Relaxed structures: P63/mmc La(0001) on P63/mmc Pr(0001)

1 cell of La(0001) on 1 of Pr(0001), with [2-1-10] along [11-20]; the film is strained by −0.6% and −0.6% in the plane and +0.9% along its normal. The learned potential PET-MAD placed the film on the substrate, for up to three pairs of terminations. DFT then relaxed up to 6 Å on each side of the interface, with the rest of the substrate held and the rest of the film rigid, and the same atoms of each slab alone.

The interface (La4Pr4), relaxed in r2SCAN+rVV10:
8
Lattice="3.7272 0 0 -1.8636 3.2278 0 0 0 33.6" pbc="T T F"
Pr 0.005 2.146 6.753
Pr -1.854 3.219 9.539
Pr 2.024 1.165 12.625
Pr 0.28 0.045 15.595
La 0.153 2.623 18.681
La 2.848 1.067 21.569
La 0.806 0.016 24.649
La 0.8 2.173 27.432

The strained slab of P63/mmc La(0001) alone (La4), relaxed in r2SCAN+rVV10:
4
Lattice="3.7272 0 0 -1.8636 3.2278 0 0 0 22.4" pbc="T T F"
La 1.76 0.038 6.831
La -0.146 1.14 9.655
La 1.746 0.051 12.74
La 1.74 2.208 15.523
